Relaxed structures: Bi(0001) on Ti2N(111) (anti-rutile structure)

The metal film is strained to fit the substrate, and the learned potential PET-MAD placed it. DFT then relaxed the substrate's upper half and the film's two nearest planes, with the rest of the film rigid.

The strained film alone (48 Bi atoms), relaxed in r2SCAN+rVV10:
48
Lattice="-2.6216 11.1137 0 -11.5528 0 0 0 0 31.6492" pbc="T T F"
Bi -10.456 9.23 14.536
Bi -10.073 2.997 14.756
Bi -8.799 6.647 14.857
Bi -3.004 5.036 15.177
Bi -4.783 9.031 15.156
Bi -4.329 1.279 15.283
Bi -10.833 0.132 15.489
Bi -12.256 3.742 16.698
Bi -5.181 3.726 16.777
Bi -8.864 10.544 16.75
Bi -6.943 7.876 16.868
Bi -2.028 0.291 17.037
Bi -3.152 7.356 17.049
Bi -8.726 1.624 17.091
Bi -11.889 8.609 17.119
Bi -10.295 5.973 17.395
Bi -5.382 1.067 20.021
Bi -1.378 2.456 20.021
Bi -8.926 3.845 20.021
Bi -4.921 5.234 20.021
Bi -12.47 6.623 20.021
Bi -8.465 8.013 20.021
Bi -4.46 9.402 20.021
Bi -12.009 10.791 20.021
Bi -0.35 0.141 21.634
Bi -7.899 1.53 21.634
Bi -3.894 2.919 21.634
Bi -11.442 4.308 21.634
Bi -7.438 5.697 21.634
Bi -3.433 7.087 21.634
Bi -10.981 8.476 21.634
Bi -6.977 9.865 21.634
Bi -2.866 0.604 24.032
Bi -10.415 1.993 24.032
Bi -6.41 3.382 24.032
Bi -2.405 4.771 24.032
Bi -9.954 6.16 24.032
Bi -5.949 7.55 24.032
Bi -13.497 8.939 24.032
Bi -9.493 10.328 24.032
Bi -5.382 1.067 25.645
Bi -1.378 2.456 25.645
Bi -8.926 3.845 25.645
Bi -4.921 5.234 25.645
Bi -12.47 6.623 25.645
Bi -8.465 8.013 25.645
Bi -4.46 9.402 25.645
Bi -12.009 10.791 25.645

The substrate's slab alone (32 N and 64 Ti atoms), relaxed in r2SCAN+rVV10:
96
Lattice="-2.6216 11.1137 0 -11.5528 0 0 0 0 31.6492" pbc="T T F"
N -10.228 1.003 5.5
N -4.451 1.003 5.5
N -8.65 6.56 5.5
N -2.874 6.56 5.5
Ti -8.602 2.21 5.558
Ti -2.825 2.21 5.558
Ti -12.801 7.767 5.558
Ti -7.024 7.767 5.558
Ti -11.456 2.614 5.78
Ti -5.68 2.614 5.78
Ti -7.46 4.924 5.756
Ti -1.684 4.924 5.756
Ti -9.879 8.171 5.78
Ti -4.102 8.171 5.78
Ti -11.659 10.481 5.756
Ti -5.883 10.481 5.756
Ti -10.287 5.348 5.914
Ti -4.511 5.348 5.914
Ti -8.71 10.905 5.914
Ti -2.933 10.905 5.914
N -7.353 3.179 6.795
N -1.577 3.179 6.795
N -11.552 8.736 6.795
N -5.776 8.736 6.795
Ti -10.167 1.049 7.737
Ti -4.391 1.049 7.737
Ti -8.59 6.606 7.737
Ti -2.813 6.606 7.737
Ti -7.281 1.461 7.94
Ti -1.505 1.461 7.94
Ti -9.004 3.717 7.915
Ti -3.228 3.717 7.915
N -10.258 5.35 7.95
N -4.481 5.35 7.95
Ti -11.48 7.018 7.94
Ti -5.704 7.018 7.94
Ti -13.203 9.274 7.915
Ti -7.427 9.274 7.915
N -8.681 10.907 7.95
N -2.904 10.907 7.95
Ti -11.908 4.132 8.15
Ti -6.132 4.132 8.15
Ti -10.331 9.689 8.15
Ti -4.555 9.689 8.15
N -8.931 1.981 9.091
N -3.155 1.981 9.091
N -13.13 7.538 9.091
N -7.354 7.538 9.091
Ti -10.132 5.35 10.007
Ti -4.356 5.35 10.007
Ti -8.555 10.906 10.007
Ti -2.778 10.906 10.007
Ti -10.635 2.488 10.158
Ti -4.859 2.488 10.158
N -11.812 4.173 10.23
N -6.036 4.173 10.23
Ti -9.058 8.045 10.158
Ti -3.282 8.045 10.158
N -10.235 9.73 10.23
N -4.458 9.73 10.23
Ti -8.819 0.312 10.333
Ti -3.043 0.312 10.333
Ti -7.242 5.869 10.333
Ti -1.465 5.869 10.333
Ti -7.755 3.014 10.402
Ti -1.979 3.014 10.402
Ti -11.954 8.571 10.402
Ti -6.178 8.571 10.402
N -10.637 0.871 11.376
N -4.86 0.871 11.376
N -9.059 6.428 11.376
N -3.283 6.428 11.376
Ti -6.675 1.288 12.313
Ti -0.898 1.288 12.313
Ti -11.741 4.096 12.279
Ti -5.964 4.096 12.279
Ti -10.874 6.845 12.313
Ti -5.097 6.845 12.313
Ti -10.164 9.652 12.279
Ti -4.387 9.652 12.279
Ti -8.663 4.781 12.496
Ti -2.887 4.781 12.496
Ti -12.862 10.338 12.496
Ti -7.086 10.338 12.496
Ti -9.389 1.947 12.594
Ti -3.613 1.947 12.594
N -7.676 3.029 12.611
N -1.9 3.029 12.611
Ti -7.812 7.504 12.594
Ti -2.036 7.504 12.594
N -11.875 8.586 12.611
N -6.099 8.586 12.611
N -8.409 0.238 12.673
N -2.633 0.238 12.673
N -12.608 5.795 12.673
N -6.832 5.795 12.673

The strained film alone (48 Bi atoms), relaxed in r2SCAN+rVV10:
48
Lattice="-2.6216 11.1137 0 -11.5528 0 0 0 0 31.6492" pbc="T T F"
Bi -4.81 0.952 14.581
Bi -0.806 2.34 14.581
Bi -8.354 3.73 14.581
Bi -4.35 5.118 14.584
Bi -11.897 6.508 14.584
Bi -7.893 7.897 14.58
Bi -3.888 9.287 14.581
Bi -11.437 10.675 14.584
Bi -11.281 0.089 16.276
Bi -7.277 1.477 16.276
Bi -3.271 2.867 16.276
Bi -10.82 4.256 16.276
Bi -6.815 5.646 16.276
Bi -2.811 7.034 16.275
Bi -10.358 8.424 16.276
Bi -6.354 9.813 16.277
Bi -2.046 0.703 18.981
Bi -9.594 2.092 18.981
Bi -5.59 3.482 18.981
Bi -1.585 4.871 18.981
Bi -9.133 6.26 18.981
Bi -5.129 7.649 18.981
Bi -12.677 9.038 18.981
Bi -8.672 10.428 18.981
Bi -4.562 1.166 20.594
Bi -12.11 2.555 20.594
Bi -8.106 3.945 20.594
Bi -4.101 5.334 20.594
Bi -11.649 6.723 20.594
Bi -7.645 8.112 20.594
Bi -3.64 9.502 20.594
Bi -11.188 10.891 20.594
Bi -11.083 0.24 22.992
Bi -7.078 1.629 22.992
Bi -3.074 3.019 22.992
Bi -10.622 4.408 22.992
Bi -6.617 5.797 22.992
Bi -2.613 7.186 22.992
Bi -10.161 8.575 22.992
Bi -6.156 9.965 22.992
Bi -2.046 0.703 24.605
Bi -9.594 2.092 24.605
Bi -5.59 3.482 24.605
Bi -1.585 4.871 24.605
Bi -9.133 6.26 24.605
Bi -5.129 7.649 24.605
Bi -12.677 9.038 24.605
Bi -8.672 10.428 24.605
